Relaxed surfaces of Zn2SnS4 (I-4)

Miller indices refer to the conventional cell with roughly a = 5.5 Å, c = 10.7 Å. A slab's termination, or an adsorbate's site, needn't be the most stable one. Unless it was free, the lattice is the bulk crystal's, which may come from another functional.

A (112) slab (16 S, 4 Sn and 8 Zn atoms), relaxed in r2SCAN with the first 14 atoms held:
28
Lattice="6.6254 0 0 0 7.5992 0 0 0 24.4864" pbc="T T F"
S 1.124 1.858 10.253
S 1.06 5.741 10.344
S 4.556 3.855 10.353
S 4.508 7.543 10.422
Zn 2.267 0 11.121
Zn 5.58 1.9 11.121
Sn 2.267 3.8 11.121
S 5.571 5.657 13.365
S 2.377 0.056 13.466
S 5.507 1.942 13.457
S 2.329 3.744 13.534
Sn 0.088 0 14.234
Zn 0.088 3.8 14.234
Zn 3.401 5.699 14.234
S 6.376 4.697 6.776
S 6.438 6.832 6.778
S 3.737 2.01 6.909
S 3.241 5.699 7.075
Sn 4.389 0.031 7.97
Zn 4.464 3.89 7.974
Zn 1.326 5.588 8.151
S 0.19 4.007 16.523
S 3.364 5.873 16.548
S 0.121 0.1 16.661
Zn 4.434 0.226 16.84
Zn 1.254 2.102 16.908
S 3.398 2.066 17.514
Sn 4.739 4.273 18.008

A (110) slab (32 S, 8 Sn and 16 Zn atoms), relaxed in r2SCAN:
56
Lattice="7.5992 0 0 0 10.8552 0 0 0 29.5623" pbc="T T F"
S 0.181 9.414 7.113
Zn 5.647 9.167 7.154
S 3.557 9.313 7.196
S 5.808 6.249 8.284
Zn 3.686 0.046 8.773
Sn 0.151 0.096 8.94
S 5.681 1.426 8.923
S 1.845 6.787 8.931
S 1.986 1.55 9.093
Zn 7.591 5.516 9.473
Sn 3.89 5.673 9.47
S 3.83 9.386 10.839
Zn 5.71 2.57 10.903
Zn 1.832 8.247 10.936
S 7.482 9.435 10.908
S 0.073 3.904 11.034
S 3.761 3.954 11.073
S 5.653 6.793 12.779
Sn 3.789 10.763 12.795
Zn 7.578 10.799 12.774
S 1.855 1.367 12.862
S 5.713 1.374 12.908
S 1.921 6.825 12.857
Sn 0 5.363 12.976
Zn 3.77 5.397 12.994
S 0.039 9.363 14.662
Zn 1.918 2.651 14.807
S 3.861 3.936 14.775
Zn 5.681 8.078 14.756
S 3.738 9.364 14.788
S 7.56 3.935 14.901
Sn 0 10.79 16.586
Zn 3.829 10.825 16.568
S 5.678 1.397 16.705
S 1.886 6.802 16.654
S 5.744 6.795 16.7
S 1.946 1.365 16.783
Sn 3.81 5.335 16.767
Zn 0.021 5.372 16.788
S 7.526 9.331 18.529
S 3.838 9.381 18.489
Zn 5.767 2.819 18.626
S 0.117 4.008 18.655
S 3.769 3.958 18.724
Zn 1.89 7.997 18.659
Zn 0.008 0.088 20.089
Sn 3.709 0.246 20.092
S 5.613 6.978 20.469
S 5.754 1.36 20.631
Sn 7.448 5.524 20.622
S 1.918 6.854 20.639
Zn 3.913 5.474 20.789
S 1.791 0.822 21.278
Zn 1.952 3.739 22.408
S 4.042 3.885 22.367
S 7.418 3.986 22.45

A (001) slab (24 S, 6 Sn and 12 Zn atoms), relaxed in r2SCAN with the first 16 atoms held:
42
Lattice="7.5992 0 0 0 7.5992 0 0 0 30.5628" pbc="T T F"
Zn 5.699 1.9 12.568
Zn 1.9 5.699 12.568
S 0.056 1.858 13.847
S 3.744 1.942 13.847
S 3.855 5.657 13.847
S 7.543 5.741 13.847
Zn 0 0 15.281
Sn 3.8 0 15.281
Sn 0 3.8 15.281
Zn 3.8 3.8 15.281
S 5.741 0.056 16.716
S 5.657 3.744 16.716
S 1.942 3.855 16.716
S 1.858 7.543 16.716
Zn 1.9 1.9 17.995
Zn 5.699 5.699 17.995
Zn 5.699 5.699 8.227
S 3.771 1.77 8.361
S 0.028 2.03 8.361
S 0.213 5.748 8.453
S 3.587 5.651 8.453
Zn 3.808 0.079 9.886
Sn 0.084 0.232 9.857
Sn 3.716 3.568 9.857
Zn 7.591 3.72 9.886
S 1.984 0.075 11.339
S 1.816 3.725 11.339
S 5.677 3.872 11.27
S 5.722 7.527 11.27
S 0.075 5.615 19.224
S 3.725 5.784 19.224
S 3.872 1.923 19.293
S 7.527 1.877 19.293
Zn 3.721 0.008 20.677
Zn 0.079 3.791 20.677
Sn 3.567 3.884 20.706
Sn 0.232 7.515 20.706
S 5.651 4.013 22.109
S 5.748 7.386 22.109
S 1.769 3.828 22.202
S 2.03 7.571 22.202
Zn 5.699 1.9 22.336

A (121) slab (20 S, 5 Sn and 10 Zn atoms), relaxed in r2SCAN with the first 13 atoms held:
35
Lattice="6.6254 0 0 -0.0883 10.0815 0 0 0 25.7909" pbc="T T F"
S 3.151 8.65 10.772
S 2.289 2.165 11.374
Sn 0 1.432 11.612
S 1.036 5.82 11.833
Zn 5.492 5.031 12.199
S -0.027 9.257 12.47
Zn 4.358 8.63 12.785
S 5.418 2.883 13.118
S 4.468 6.48 13.721
Sn 2.179 5.747 13.958
S 3.303 0.053 14.179
Zn 1.045 9.346 14.545
S 2.241 3.491 14.816
S 2.413 8.523 7.141
S 5.52 7.955 7.646
Zn 0.807 6.945 7.767
S 1.907 0.298 7.864
S 2.089 5.259 8.235
Zn 6.307 9.893 8.504
Sn 3.709 7.005 9.096
S 5.375 1.529 9.467
Zn 3.206 0.669 9.866
S 4.602 4.951 10.114
Zn 2.343 4.371 10.547
Zn 0.036 2.859 15.22
S 1.043 7.216 15.497
S 0.099 0.699 16.052
Sn 4.398 0.058 16.407
S 5.392 4.298 16.463
Zn 3.235 3.514 16.981
Zn 2.68 6.927 17.147
S 4.567 8.001 17.479
S 3.195 1.436 17.879
S 2.161 5.1 18.357
Sn 6.246 5.385 18.49
